Relaxed point defects in La2WO6 (Pmn21)

Each is one defect in a periodic cell, named by the atoms that it adds and removes. Nearby atoms may have rearranged, and its site needn't be the most stable one. Unless it was free, the lattice is the bulk crystal's, which may come from another functional.

Hf in place of one La atom (HfLa23O72W12, charge +2, atomic moments summing to 0.8 μB), loosely relaxed in HSE06:
108
Lattice="0 8.8902 -5.5289 0 8.8902 5.5289 16.5782 0 0" pbc="T T T"
O 8.293 8.843 -5.309
Hf -0.001 9.435 -5.094
O 1.456 7.991 -4.88
O 15.118 7.991 -4.878
O 3.851 7.16 -4.244
O 12.726 7.158 -4.247
O 6.891 7.012 -4.132
O 9.7 7.014 -4.133
O 4.221 10.155 -4.071
O 12.361 10.155 -4.072
O 1.271 10.822 -4.024
O 15.3 10.821 -4.027
La 16.574 6.377 -3.293
O 16.575 8.956 -2.869
La 8.294 8.538 -2.757
La 2.687 8.924 -2.818
La 13.888 8.92 -2.818
W 5.496 11.303 -2.846
W 11.087 11.304 -2.846
La 5.279 5.871 -2.598
La 11.303 5.868 -2.6
W 16.574 11.129 -2.576
O 16.571 12.872 -2.457
O 16.571 3.871 -2.288
O 6.424 3.72 -1.964
O 10.161 3.72 -1.964
O 6.43 12.611 -1.96
O 10.156 12.613 -1.961
O 6.688 10.022 -1.851
O 9.899 10.023 -1.851
O 1.617 6.918 -1.55
O 14.952 6.911 -1.557
O 4.247 10.713 -1.519
O 12.334 10.713 -1.52
O 6.97 7.013 -1.263
O 9.618 7.013 -1.262
O 4.041 7.658 -1.308
O 12.533 7.656 -1.311
O 1.349 10.702 -1.338
O 15.218 10.701 -1.341
O 3.769 5.1 -0.834
O 12.804 5.096 -0.834
O 3.793 13.985 -0.739
O 12.787 13.984 -0.742
La 8.293 2.594 -0.466
La 8.294 11.473 -0.479
W 2.777 6.506 -0.121
W 13.797 6.503 -0.124
W 2.744 15.39 -0.142
W 13.834 15.391 -0.142
La 5.638 8.836 0.006
La 10.946 8.84 0.005
La 16.574 9.208 0.039
La 5.659 17.742 0.018
La 10.927 17.743 0.017
W 8.293 6.691 0.096
W 8.294 15.595 0.091
La 3.031 3.038 0.199
La 13.543 3.039 0.198
O 8.295 4.931 0.192
O 8.293 8.834 0.189
La 3.047 11.924 0.24
La 13.529 11.925 0.238
O 8.296 13.831 0.167
O 1.813 5.192 0.748
O 14.759 5.188 0.745
O 1.757 14.174 0.821
O 14.818 14.172 0.817
O 1.55 7.789 0.909
O 15.017 7.787 0.901
O 6.623 2.062 1.238
O 9.963 2.061 1.238
O 3.969 7.088 1.239
O 12.606 7.085 1.237
O 6.623 10.925 1.235
O 9.962 10.924 1.236
O 6.906 7.017 1.403
O 9.682 7.017 1.402
O 4.213 10.136 1.465
O 12.369 10.137 1.462
O 1.317 10.767 1.702
O 15.254 10.768 1.702
O 4.469 3.819 1.955
O 12.113 3.819 1.954
O 4.472 12.701 1.958
O 12.109 12.702 1.955
La 16.574 6.218 2.193
W 5.504 11.29 2.685
W 11.079 11.291 2.684
La 8.295 8.57 2.753
O 0.001 8.76 2.815
La 2.703 8.876 2.809
La 13.873 8.872 2.802
La 5.301 5.858 2.941
La 11.283 5.856 2.939
W 16.577 11.028 3.019
O 6.688 10.029 3.691
O 9.9 10.029 3.693
O 1.708 6.725 3.874
O 14.868 6.73 3.874
O 4.24 10.708 4.003
O 12.344 10.709 4.001
O 4.08 7.636 4.247
O 12.499 7.636 4.245
O 6.979 7.032 4.258
O 9.611 7.033 4.258
O 1.245 10.375 4.382
O 15.33 10.361 4.377

Hf in place of one La atom (HfLa23O72W12, charge +1), loosely relaxed in HSE06:
108
Lattice="0 8.8902 -5.5289 0 8.8902 5.5289 16.5782 0 0" pbc="T T T"
O 8.286 8.834 -5.304
Hf 0.004 9.44 -5.092
O 1.479 7.993 -4.912
O 15.106 7.994 -4.912
O 3.862 7.149 -4.264
O 12.719 7.15 -4.264
O 6.885 7.004 -4.14
O 9.688 7.004 -4.139
O 4.214 10.138 -4.059
O 12.364 10.137 -4.059
O 1.283 10.817 -3.997
O 15.305 10.817 -3.997
La 0.003 6.32 -3.279
O 0.004 8.94 -2.899
La 8.285 8.544 -2.765
La 2.658 8.902 -2.806
La 13.927 8.904 -2.807
W 5.485 11.291 -2.84
W 11.091 11.29 -2.841
La 5.276 5.86 -2.606
La 11.3 5.861 -2.604
W 0.004 11.134 -2.552
O 0.005 12.881 -2.48
O 0.004 3.863 -2.251
O 6.429 3.706 -1.972
O 10.146 3.706 -1.973
O 6.419 12.604 -1.96
O 10.156 12.603 -1.96
O 6.686 10.017 -1.842
O 9.887 10.017 -1.842
O 1.684 6.812 -1.639
O 14.9 6.813 -1.638
O 4.249 10.697 -1.507
O 12.328 10.696 -1.508
O 6.963 7.009 -1.27
O 9.609 7.01 -1.271
O 4.063 7.644 -1.333
O 12.517 7.645 -1.333
O 1.356 10.704 -1.313
O 15.231 10.704 -1.313
O 3.81 5.065 -0.834
O 12.773 5.066 -0.834
O 3.801 13.995 -0.749
O 12.781 13.997 -0.749
La 8.286 2.575 -0.466
La 8.286 11.454 -0.477
W 2.743 15.401 -0.156
W 13.839 15.402 -0.156
W 2.794 6.484 -0.148
W 13.788 6.485 -0.148
La 5.621 8.827 0.008
La 10.955 8.826 0.007
La 5.634 17.737 0.014
La 10.941 17.736 0.013
W 8.287 6.688 0.091
W 8.287 15.593 0.08
La 3.014 3.034 0.196
La 13.568 3.033 0.197
O 8.286 4.923 0.173
O 8.286 8.822 0.199
La 3.051 11.937 0.245
La 13.531 11.935 0.245
O 8.287 13.828 0.152
La 0.005 9.343 0.25
O 1.819 5.194 0.737
O 14.764 5.195 0.737
O 1.633 7.806 0.796
O 14.953 7.807 0.796
O 1.761 14.17 0.792
O 14.822 14.171 0.793
O 6.612 2.045 1.241
O 9.962 2.043 1.241
O 4.008 7.051 1.212
O 12.574 7.052 1.212
O 6.623 10.904 1.242
O 9.951 10.903 1.243
O 6.9 7.002 1.401
O 9.672 7.002 1.402
O 4.212 10.126 1.478
O 12.366 10.126 1.479
O 1.369 10.891 1.741
O 15.218 10.891 1.74
O 4.458 3.804 1.968
O 12.118 3.804 1.967
O 4.486 12.694 1.951
O 12.09 12.694 1.95
La 0.003 6.316 2.179
La 8.286 8.564 2.74
O 0.004 8.891 2.671
W 5.497 11.277 2.688
W 11.079 11.276 2.687
La 2.634 8.896 2.812
La 13.95 8.898 2.812
La 5.279 5.859 2.932
La 11.297 5.861 2.933
W 0.004 11.002 3.071
O 6.686 10.018 3.699
O 9.887 10.019 3.699
O 1.717 6.724 3.841
O 14.866 6.725 3.841
O 4.246 10.702 4.013
O 12.331 10.702 4.013
O 4.064 7.651 4.231
O 12.517 7.652 4.231
O 6.967 7.034 4.253
O 9.605 7.035 4.252
O 1.274 10.423 4.444
O 15.313 10.423 4.444

Hf in place of one La atom (HfLa23O72W12, atomic moments summing to 1 μB), loosely relaxed in HSE06:
108
Lattice="0 8.8902 -5.5289 0 8.8902 5.5289 16.5782 0 0" pbc="T T T"
O 8.29 8.834 -5.296
Hf -0.001 9.458 -5.105
O 1.469 7.975 -4.891
O 15.108 7.975 -4.889
O 3.864 7.15 -4.263
O 12.716 7.148 -4.262
O 6.89 7.001 -4.139
O 9.693 7.001 -4.14
O 4.202 10.133 -4.057
O 12.378 10.134 -4.057
O 1.274 10.824 -3.991
O 15.303 10.824 -3.991
La 0 6.301 -3.289
O 0.001 8.954 -2.877
La 8.292 8.536 -2.756
La 2.634 8.901 -2.802
La 13.944 8.899 -2.803
W 5.469 11.291 -2.841
W 11.111 11.292 -2.84
La 5.263 5.861 -2.598
La 11.317 5.861 -2.597
W -0.001 11.15 -2.551
O 0.001 12.899 -2.489
O 0.001 3.88 -2.293
O 6.444 3.708 -1.973
O 10.137 3.709 -1.974
O 6.41 12.603 -1.962
O 10.17 12.604 -1.962
O 6.691 10.016 -1.847
O 9.89 10.016 -1.846
O 1.686 6.798 -1.651
O 14.891 6.801 -1.65
O 4.251 10.686 -1.504
O 12.328 10.688 -1.503
O 6.968 6.999 -1.268
O 9.615 6.999 -1.267
O 4.06 7.646 -1.335
O 12.519 7.646 -1.335
O 1.357 10.727 -1.327
O 15.219 10.727 -1.328
O 3.794 5.06 -0.839
O 12.786 5.059 -0.841
O 3.789 14.004 -0.754
O 12.792 14.002 -0.756
La 8.29 2.572 -0.458
La 8.29 11.454 -0.49
W 2.733 15.412 -0.156
W 13.845 15.41 -0.156
W 2.78 6.484 -0.144
W 13.799 6.483 -0.144
La 5.62 8.825 0.003
La 10.962 8.827 0.002
La 5.627 17.738 0.018
La 10.954 17.741 0.018
W 8.291 6.684 0.098
O 8.289 13.832 0.14
W 8.291 15.599 0.079
La 2.986 3.019 0.176
La 13.593 3.02 0.176
O 8.29 4.919 0.188
O 8.29 8.814 0.192
La -0.001 9.405 0.27
La 3.011 11.926 0.269
La 13.567 11.925 0.269
O 1.805 5.192 0.738
O 14.773 5.192 0.738
O 1.631 7.805 0.786
O 14.945 7.805 0.788
O 1.759 14.168 0.787
O 14.82 14.167 0.786
O 6.604 2.047 1.24
O 9.977 2.046 1.24
O 4.015 7.036 1.201
O 12.564 7.034 1.201
O 6.65 10.906 1.245
O 9.932 10.904 1.245
O 6.906 7.001 1.405
O 9.677 7.001 1.404
O 4.248 10.113 1.495
O 12.332 10.114 1.494
O 1.416 10.858 1.65
O 15.159 10.858 1.652
O 4.441 3.8 1.971
O 12.137 3.801 1.97
O 4.496 12.69 1.953
O 12.082 12.691 1.951
La 0.001 6.345 2.176
La 8.291 8.567 2.736
O 0 8.895 2.68
W 5.51 11.275 2.683
W 11.07 11.276 2.683
La 2.602 8.947 2.823
La 13.975 8.944 2.823
La 5.258 5.863 2.94
La 11.322 5.863 2.94
W -0.001 11.009 3.082
O 6.699 10.017 3.704
O 9.883 10.017 3.705
O 1.708 6.738 3.843
O 14.869 6.74 3.843
O 4.264 10.709 4.019
O 12.315 10.711 4.019
O 4.059 7.661 4.235
O 12.519 7.66 4.235
O 6.97 7.039 4.252
O 9.613 7.038 4.252
O 1.3 10.379 4.493
O 15.276 10.379 4.492

Cl in place of one O atom (ClLa24O71W12, charge +1), loosely relaxed in r2SCAN:
108
Lattice="0 8.8902 -5.5289 0 8.8902 5.5289 16.5782 0 0" pbc="T T T"
O 8.289 8.823 -5.366
O 1.588 7.767 -4.518
O 14.985 7.767 -4.523
O 4.026 7.091 -4.295
O 12.552 7.089 -4.294
O 6.901 6.99 -4.159
O 9.678 6.991 -4.16
O 4.239 10.123 -4.104
O 12.341 10.122 -4.105
O 1.34 10.866 -3.936
O 15.24 10.881 -3.934
La 16.576 6.259 -3.22
W 5.515 11.294 -2.887
W 11.063 11.293 -2.887
La 8.29 8.548 -2.811
La 2.766 8.903 -2.737
La 13.812 8.903 -2.737
W 0 10.71 -2.689
La 5.319 5.835 -2.598
La 11.256 5.836 -2.6
O 16.566 8.892 -2.641
O 16.574 4.019 -2.313
O 6.453 3.711 -2.001
O 10.118 3.712 -2.001
O 6.447 12.611 -1.991
O 10.13 12.609 -1.99
O 6.716 10.014 -1.883
O 9.863 10.014 -1.883
Cl 0.05 13.008 -1.763
O 14.896 6.838 -1.55
O 1.676 6.843 -1.549
O 4.295 10.68 -1.548
O 12.285 10.677 -1.549
O 6.976 7.008 -1.299
O 9.602 7.008 -1.297
O 4.107 7.617 -1.309
O 12.47 7.619 -1.31
O 1.433 10.543 -1.296
O 15.155 10.579 -1.296
O 3.697 14.002 -0.892
O 12.875 14.001 -0.892
O 3.812 5.06 -0.811
O 12.76 5.061 -0.809
La 8.287 2.573 -0.542
La 8.287 11.477 -0.538
W 2.804 6.475 -0.101
W 13.769 6.475 -0.101
W 2.777 15.422 -0.073
W 13.799 15.42 -0.076
La 5.67 8.838 -0.013
La 10.906 8.837 -0.011
La 5.664 17.73 -0.025
La 10.913 17.73 -0.025
W 8.288 6.663 0.071
La 2.963 11.941 0.113
La 13.601 11.941 0.117
W 8.288 15.562 0.061
La 3.014 3.015 0.155
La 13.562 3.018 0.154
O 8.288 4.893 0.15
O 8.289 8.817 0.186
La 16.575 9.356 0.209
O 8.29 13.793 0.155
O 1.828 5.188 0.804
O 14.746 5.191 0.808
O 1.848 14.096 0.823
O 14.731 14.093 0.816
O 1.612 7.783 0.888
O 14.958 7.785 0.885
O 6.647 2.043 1.194
O 9.933 2.042 1.194
O 4.015 7.096 1.244
O 12.557 7.095 1.243
O 6.651 10.935 1.19
O 9.923 10.936 1.191
O 6.898 6.981 1.374
O 9.676 6.98 1.375
O 4.235 10.144 1.407
O 12.338 10.146 1.408
O 1.326 10.933 1.605
O 15.243 10.932 1.606
O 4.476 3.801 1.928
O 12.102 3.8 1.929
O 4.491 12.707 1.893
O 12.083 12.708 1.897
La -0.001 6.42 2.145
W 5.502 11.302 2.618
W 11.07 11.302 2.62
La 8.287 8.552 2.722
La 2.725 8.981 2.741
La 13.848 8.982 2.742
O 16.575 8.947 2.769
La 5.279 5.855 2.921
La 11.295 5.854 2.92
W 16.574 11.157 2.976
O 6.69 10.007 3.633
O 9.884 10.007 3.634
O 4.267 10.699 3.963
O 12.307 10.7 3.965
O 1.55 7.043 4.083
O 15.025 7.039 4.08
O 6.966 7.003 4.227
O 9.612 7.005 4.227
O 4.044 7.657 4.22
O 12.533 7.656 4.22
O 1.359 10.653 4.237
O 15.214 10.65 4.24
La 0 8.815 5.215

Cl in place of one O atom (ClLa24O71W12, charge -1), loosely relaxed in r2SCAN:
108
Lattice="0 8.8902 -5.5289 0 8.8902 5.5289 16.5782 0 0" pbc="T T T"
O 8.288 8.803 -5.372
O 1.579 7.772 -4.53
O 14.997 7.774 -4.533
O 4.017 7.093 -4.294
O 12.56 7.092 -4.292
O 6.886 6.989 -4.147
O 9.691 6.992 -4.147
O 4.26 10.119 -4.094
O 12.317 10.118 -4.093
O 1.352 10.788 -4.01
O 15.226 10.801 -4.009
La -0.001 6.269 -3.228
W 5.525 11.291 -2.887
W 11.05 11.291 -2.886
La 8.287 8.526 -2.803
La 2.759 8.917 -2.736
La 13.822 8.919 -2.738
W 16.576 10.684 -2.699
La 5.295 5.838 -2.598
La 11.279 5.84 -2.598
O 16.574 8.857 -2.616
O 16.575 4.03 -2.346
O 6.453 3.714 -1.998
O 10.119 3.716 -1.997
O 6.459 12.612 -1.989
O 10.116 12.612 -1.989
O 6.731 10.007 -1.881
O 9.845 10.007 -1.88
Cl 0.039 12.996 -1.796
O 1.675 6.844 -1.547
O 14.904 6.845 -1.545
O 4.319 10.678 -1.537
O 12.259 10.677 -1.536
O 6.968 6.993 -1.295
O 9.608 6.994 -1.294
O 4.106 7.622 -1.304
O 12.473 7.625 -1.305
O 1.486 10.534 -1.32
O 15.098 10.556 -1.32
O 3.696 14.001 -0.898
O 12.877 14.001 -0.897
O 3.794 5.058 -0.813
O 12.782 5.06 -0.814
La 8.287 2.57 -0.537
La 8.288 11.469 -0.534
W 2.791 6.474 -0.088
W 13.784 6.476 -0.089
W 2.763 15.426 -0.082
W 13.813 15.426 -0.083
La 5.665 8.831 -0.009
La 10.91 8.831 -0.008
La 5.662 17.721 -0.02
La 10.915 17.723 -0.021
W 8.287 6.659 0.076
La 2.96 11.933 0.099
La 13.609 11.935 0.104
W 8.288 15.554 0.068
La 2.987 3.009 0.165
La 13.587 3.012 0.165
O 8.288 4.887 0.175
O 8.288 8.801 0.186
La 0.002 9.371 0.177
O 8.29 13.783 0.183
O 1.824 5.192 0.827
O 14.75 5.195 0.832
O 1.834 14.095 0.808
O 14.745 14.094 0.804
O 1.605 7.797 0.894
O 14.969 7.8 0.893
O 6.666 2.032 1.192
O 9.911 2.031 1.193
O 4.013 7.096 1.249
O 12.561 7.098 1.248
O 6.655 10.928 1.188
O 9.918 10.928 1.189
O 6.885 6.98 1.384
O 9.688 6.981 1.385
O 4.241 10.136 1.416
O 12.333 10.137 1.418
O 1.339 10.919 1.554
O 15.234 10.918 1.555
O 4.485 3.798 1.926
O 12.09 3.799 1.926
O 4.491 12.703 1.891
O 12.082 12.705 1.893
La 16.575 6.486 2.198
W 5.503 11.298 2.622
W 11.068 11.299 2.624
La 8.286 8.527 2.732
La 2.699 9.003 2.753
La 13.876 9.004 2.755
O 16.576 8.989 2.812
La 5.269 5.853 2.923
La 11.307 5.855 2.921
W 16.576 11.166 2.94
O 6.704 10.002 3.636
O 9.869 10.003 3.636
O 4.28 10.695 3.976
O 12.293 10.696 3.977
O 1.557 7.054 4.068
O 15.018 7.05 4.064
O 6.957 6.988 4.231
O 9.619 6.99 4.231
O 4.044 7.666 4.22
O 12.532 7.666 4.22
O 1.407 10.698 4.206
O 15.167 10.696 4.207
La 0.001 9.003 5.321

Cl in place of one O atom (ClLa24O71W12, atomic moments summing to 0.9 μB), loosely relaxed in r2SCAN:
108
Lattice="0 8.8902 -5.5289 0 8.8902 5.5289 16.5782 0 0" pbc="T T T"
O 8.288 8.816 -5.368
O 1.589 7.716 -4.528
O 14.993 7.784 -4.534
O 4.036 7.078 -4.312
O 12.552 7.097 -4.303
O 6.901 6.985 -4.153
O 9.681 6.991 -4.154
O 4.263 10.106 -4.082
O 12.337 10.124 -4.086
O 1.36 10.657 -4.096
O 15.255 10.879 -4.006
La 0.006 6.289 -3.226
W 5.514 11.289 -2.887
W 11.061 11.295 -2.888
La 8.285 8.547 -2.81
La 2.687 8.932 -2.744
La 13.868 8.926 -2.716
W 16.553 10.768 -2.706
La 5.286 5.843 -2.582
La 11.281 5.849 -2.598
O 0.03 8.865 -2.583
O 16.571 4.028 -2.362
O 6.448 3.712 -2
O 10.124 3.714 -2.002
O 6.459 12.608 -1.995
O 10.12 12.613 -1.994
O 6.72 10.009 -1.879
O 9.851 10.015 -1.887
Cl 16.554 13.032 -1.717
O 1.681 6.797 -1.543
O 14.892 6.812 -1.542
O 4.308 10.678 -1.537
O 12.26 10.684 -1.538
O 6.975 7.005 -1.298
O 9.607 7.009 -1.299
O 4.09 7.617 -1.306
O 12.483 7.629 -1.305
O 15.093 10.54 -1.274
O 1.441 10.588 -1.313
O 3.701 13.989 -0.915
O 12.892 14.008 -0.906
O 3.806 5.045 -0.787
O 12.754 5.066 -0.799
La 8.284 2.575 -0.543
La 8.282 11.472 -0.537
W 2.8 6.46 -0.09
W 13.773 6.478 -0.086
W 2.779 15.406 -0.085
W 13.811 15.429 -0.078
La 5.655 8.833 -0.015
La 10.915 8.845 -0.014
La 5.657 17.733 -0.024
La 10.919 17.736 -0.017
O 8.292 4.896 0.145
W 8.29 6.668 0.07
La -0.001 9.342 0.146
La 2.955 11.935 0.087
La 13.623 11.938 0.089
W 8.288 15.561 0.067
La 2.961 2.981 0.211
La 13.56 3.021 0.161
O 8.29 8.815 0.188
O 8.296 13.791 0.162
O 1.822 5.184 0.838
O 14.736 5.187 0.828
O 1.861 14.074 0.815
O 14.72 14.107 0.835
O 1.608 7.775 0.89
O 14.965 7.775 0.898
O 6.658 2.045 1.197
O 9.929 2.045 1.189
O 4.018 7.095 1.248
O 12.55 7.106 1.248
O 6.64 10.939 1.191
O 9.928 10.944 1.189
O 6.901 6.976 1.375
O 9.678 6.979 1.377
O 4.229 10.138 1.413
O 12.34 10.141 1.419
O 1.32 10.925 1.556
O 15.239 10.919 1.579
O 4.475 3.795 1.942
O 12.096 3.806 1.933
O 4.482 12.707 1.902
O 12.092 12.709 1.901
La 0.002 6.44 2.199
W 5.489 11.303 2.624
W 11.079 11.305 2.618
La 8.287 8.545 2.725
La 2.71 8.976 2.743
O 0.002 8.972 2.797
La 13.877 8.982 2.755
La 5.277 5.85 2.917
La 11.301 5.857 2.929
W 16.576 11.165 2.928
O 6.696 10.004 3.632
O 9.882 10.007 3.632
O 4.27 10.696 3.974
O 12.307 10.704 3.973
O 1.569 7.045 4.076
O 15.017 7.05 4.079
O 6.969 6.994 4.231
O 9.614 7 4.233
O 4.056 7.657 4.213
O 12.526 7.67 4.221
O 1.379 10.699 4.175
O 15.222 10.693 4.216
La 0.046 8.961 5.329

Cl in place of one O atom (ClLa24O71W12, charge +1), loosely relaxed in HSE06:
108
Lattice="0 8.8902 -5.5289 0 8.8902 5.5289 16.5782 0 0" pbc="T T T"
O 8.283 8.818 -5.361
O 1.592 7.761 -4.519
O 14.99 7.763 -4.524
O 4.026 7.089 -4.3
O 12.554 7.088 -4.3
O 6.9 6.989 -4.156
O 9.668 6.99 -4.155
O 4.241 10.124 -4.103
O 12.335 10.121 -4.103
O 1.342 10.871 -3.934
O 15.245 10.883 -3.933
La 0.003 6.257 -3.213
W 5.516 11.295 -2.89
W 11.057 11.293 -2.889
La 8.282 8.531 -2.795
La 2.772 8.909 -2.738
La 13.809 8.91 -2.739
O 16.571 8.889 -2.655
W 0.002 10.699 -2.697
La 5.307 5.833 -2.59
La 11.264 5.835 -2.589
O 0.002 4.01 -2.338
O 6.44 3.706 -2.002
O 10.128 3.705 -2.002
O 6.443 12.605 -1.995
O 10.129 12.602 -1.995
O 6.714 10.017 -1.883
O 9.856 10.015 -1.883
Cl 0.044 13.017 -1.79
O 4.298 10.685 -1.557
O 12.279 10.683 -1.557
O 1.681 6.855 -1.547
O 14.899 6.852 -1.548
O 6.97 7.01 -1.292
O 9.597 7.01 -1.292
O 4.103 7.621 -1.308
O 12.475 7.624 -1.308
O 1.425 10.546 -1.3
O 15.168 10.572 -1.298
O 3.694 14.003 -0.891
O 12.883 14.003 -0.891
O 3.797 5.068 -0.814
O 12.78 5.069 -0.813
La 8.283 2.566 -0.533
La 8.283 11.466 -0.529
W 2.801 6.481 -0.102
W 13.777 6.483 -0.102
W 2.782 15.418 -0.075
W 13.797 15.419 -0.077
La 5.672 8.84 -0.015
La 10.898 8.837 -0.014
La 10.906 17.73 -0.03
O 8.283 4.904 0.131
W 8.284 6.668 0.077
La 2.979 11.938 0.12
La 13.598 11.937 0.127
O 8.284 13.804 0.141
W 8.284 15.566 0.069
La 3.021 3.023 0.166
La 13.557 3.022 0.165
O 8.284 8.812 0.192
La 0.004 9.368 0.22
O 1.829 5.199 0.797
O 14.749 5.201 0.8
O 1.86 14.098 0.819
O 14.724 14.099 0.814
O 1.615 7.784 0.893
O 14.965 7.787 0.889
O 6.638 2.038 1.195
O 9.934 2.036 1.196
O 4.012 7.089 1.238
O 12.562 7.09 1.237
O 6.639 10.931 1.194
O 9.931 10.93 1.194
O 6.898 6.978 1.375
O 9.668 6.977 1.376
O 4.236 10.14 1.411
O 12.337 10.139 1.412
O 1.332 10.923 1.603
O 15.25 10.921 1.605
O 4.489 3.8 1.925
O 12.084 3.798 1.926
O 4.502 12.704 1.893
O 12.07 12.703 1.896
La 0.002 6.442 2.153
W 5.499 11.299 2.62
W 11.07 11.298 2.621
La 8.282 8.533 2.736
La 2.731 8.975 2.743
La 13.85 8.978 2.743
O 0.002 8.953 2.768
La 5.276 5.849 2.926
La 11.295 5.85 2.927
W 0.002 11.153 2.97
O 6.689 10.008 3.635
O 9.878 10.008 3.635
O 4.264 10.704 3.959
O 12.307 10.703 3.959
O 1.565 7.053 4.092
O 15.016 7.05 4.089
O 6.962 7.005 4.236
O 9.605 7.006 4.235
O 4.047 7.652 4.222
O 12.531 7.653 4.222
O 1.359 10.653 4.231
O 15.225 10.653 4.232
La 0.005 8.808 5.199
La 5.663 8.842 5.5

Cl in place of one O atom (ClLa24O71W12, atomic moments summing to 0.9 μB), relaxed in HSE06:
108
Lattice="0 8.8902 -5.5289 0 8.8902 5.5289 16.5782 0 0" pbc="T T T"
O 8.288 8.812 -5.357
O 1.58 7.707 -4.522
O 14.995 7.788 -4.543
O 4.024 7.073 -4.315
O 12.559 7.094 -4.304
O 6.903 6.982 -4.153
O 9.675 6.987 -4.152
O 4.26 10.105 -4.079
O 12.345 10.127 -4.086
O 1.365 10.641 -4.097
O 15.261 10.856 -4.01
La -0.001 6.295 -3.215
W 5.511 11.279 -2.884
W 11.063 11.292 -2.885
La 8.284 8.526 -2.793
La 2.691 8.922 -2.751
La 13.868 8.922 -2.719
W 16.554 10.762 -2.701
La 5.279 5.839 -2.579
La 11.29 5.847 -2.588
O 0.009 8.856 -2.579
O 16.575 4.01 -2.423
O 6.436 3.706 -1.996
O 10.136 3.709 -2.002
O 6.444 12.597 -1.994
O 10.129 12.605 -1.998
O 6.718 10.008 -1.875
O 9.851 10.015 -1.885
Cl 16.565 13.044 -1.793
O 1.681 6.811 -1.537
O 14.884 6.816 -1.543
O 4.303 10.675 -1.539
O 12.263 10.687 -1.54
O 6.969 7.01 -1.289
O 9.604 7.013 -1.291
O 4.089 7.613 -1.304
O 12.483 7.632 -1.302
O 1.428 10.603 -1.335
O 15.108 10.557 -1.285
O 3.689 13.992 -0.915
O 12.893 14.012 -0.896
O 3.793 5.051 -0.794
O 12.761 5.072 -0.791
La 8.286 2.565 -0.535
La 8.278 11.464 -0.525
W 2.799 6.465 -0.094
W 13.778 6.479 -0.086
W 2.775 15.406 -0.086
W 13.813 15.433 -0.081
La 5.649 8.837 -0.017
La 10.916 8.846 -0.013
La 5.655 17.727 -0.027
La 10.924 17.733 -0.02
O 8.288 4.908 0.127
W 8.288 6.673 0.078
La 16.576 9.34 0.148
La 2.967 11.933 0.106
La 13.62 11.941 0.105
O 8.292 13.802 0.144
W 8.289 15.565 0.074
La 2.962 2.988 0.214
La 13.561 3.025 0.168
O 8.29 8.813 0.198
O 1.827 5.196 0.83
O 14.742 5.198 0.815
O 1.862 14.074 0.797
O 14.73 14.115 0.815
O 1.619 7.789 0.888
O 14.963 7.79 0.891
O 6.647 2.034 1.204
O 9.942 2.039 1.193
O 4.017 7.085 1.244
O 12.559 7.099 1.248
O 6.632 10.929 1.199
O 9.94 10.942 1.191
O 6.904 6.977 1.378
O 9.671 6.976 1.378
O 4.231 10.137 1.422
O 12.342 10.139 1.426
O 1.319 10.9 1.541
O 15.245 10.894 1.562
O 4.479 3.784 1.941
O 12.094 3.799 1.938
O 4.491 12.7 1.904
O 12.09 12.704 1.908
La 0.007 6.49 2.197
W 5.489 11.299 2.629
W 11.082 11.302 2.622
La 8.288 8.531 2.743
La 2.706 8.976 2.743
O 0.005 8.971 2.8
La 13.884 8.989 2.759
La 5.269 5.845 2.928
La 11.311 5.857 2.934
W 0.001 11.148 2.916
O 6.697 10.008 3.642
O 9.885 10.007 3.635
O 4.271 10.697 3.972
O 12.309 10.707 3.971
O 1.579 7.063 4.084
O 15.004 7.054 4.076
O 6.969 6.998 4.237
O 9.612 7.003 4.24
O 4.055 7.652 4.213
O 12.528 7.667 4.22
O 1.382 10.707 4.166
O 15.225 10.702 4.204
La 0.049 8.997 5.342
